Relaxed surfaces of Na2Au (I4/mcm)

Miller indices refer to the conventional cell with roughly a = 7.3 Å, c = 5.6 Å. A slab's termination, or an adsorbate's site, needn't be the most stable one. Unless it was free, the lattice is the bulk crystal's, which may come from another functional.

A (001) slab with Cl added as an adsorbate (8 Au, 1 Cl and 16 Na atoms), relaxed in RPBE with the first 14 atoms held:
25
Lattice="7.5133 0 0 0 7.5133 0 0 0 26.4172" pbc="T T F"
Na 6.039 5.171 6.086
Na 2.282 6.099 6.086
Au 3.759 4.032 7.649
Au 0.002 7.237 7.649
Na 2.288 1.474 8.716
Na 6.045 2.282 8.716
Na 1.208 4.965 9.126
Na 4.965 6.305 9.126
Au 7.503 0.031 10.501
Au 3.746 3.725 10.501
Na 5.082 1.326 11.923
Na 1.326 2.43 11.923
Na 6.188 5.083 11.994
Na 2.431 6.187 11.994
Au 3.783 3.794 13.379
Au 0.013 7.457 13.444
Na 2.617 1.068 14.768
Na 6.362 2.593 14.81
Na 1.421 5.251 15.348
Na 5.359 5.94 15.49
Au 3.661 3.397 16.164
Au 0.047 0.379 16.338
Cl 7.103 4.249 17.285
Na 5.533 2 17.928
Na 1.536 2.44 17.889

A (001) slab with Cl added as an adsorbate (8 Au, 1 Cl and 16 Na atoms), relaxed in RPBE with the first 14 atoms held:
25
Lattice="7.5133 0 0 0 7.5133 0 0 0 26.4172" pbc="T T F"
Na 6.039 5.171 6.086
Na 2.282 6.099 6.086
Au 3.759 4.032 7.649
Au 0.002 7.237 7.649
Na 2.288 1.474 8.716
Na 6.045 2.282 8.716
Na 1.208 4.965 9.126
Na 4.965 6.305 9.126
Au 7.503 0.031 10.501
Au 3.746 3.725 10.501
Na 5.082 1.326 11.923
Na 1.326 2.43 11.923
Na 6.188 5.083 11.994
Na 2.431 6.187 11.994
Au 3.741 3.735 13.436
Au 0.07 7.495 13.395
Na 2.64 1.128 14.693
Na 6.338 2.557 14.79
Na 1.517 5.124 15.246
Au 0.144 0.282 16.216
Au 3.852 3.279 16.322
Na 5.2 5.962 16.723
Na 2.235 1.227 18.138
Na 5.747 1.682 18.151
Cl 4.22 7.182 18.992

A (001) slab (8 Au and 16 Na atoms), relaxed in RPBE with the first 14 atoms held:
24
Lattice="7.5133 0 0 0 7.5133 0 0 0 26.4172" pbc="T T F"
Na 6.039 5.171 6.086
Na 2.282 6.099 6.086
Au 3.759 4.032 7.649
Au 0.002 7.237 7.649
Na 2.288 1.474 8.716
Na 6.045 2.282 8.716
Na 1.208 4.965 9.126
Na 4.965 6.305 9.126
Au 7.503 0.031 10.501
Au 3.746 3.725 10.501
Na 5.082 1.326 11.923
Na 1.326 2.43 11.923
Na 6.188 5.083 11.994
Na 2.431 6.187 11.994
Au 3.768 3.791 13.428
Au 0.014 7.48 13.43
Na 2.553 1.202 14.806
Na 6.308 2.56 14.803
Na 1.461 5.233 15.218
Na 5.215 6.047 15.204
Au 7.504 0.284 16.277
Au 3.752 3.488 16.275
Na 5.226 1.42 17.839
Na 1.476 2.344 17.839
